Relaxed structures from a DFT study of RhBr3 (C2/m)

They can include metastable forms and reference structures, such as a clean host or a free molecule. Learned potentials proposed many of the starting structures, and made any amorphous part.

A crystal (RhBr3), relaxed in rev-vdW-DF2:
{"group": "C2/m", "cell": {"a": 6.338, "b": 10.982, "c": 6.372, "beta": 107.89}, "sites": [["Br", "4i", 0.2219, 0, 0.2332], ["Br", "8j", 0.2459, 0.3251, 0.2313], ["Rh", "4g", 0, 0.1666, 0]]}
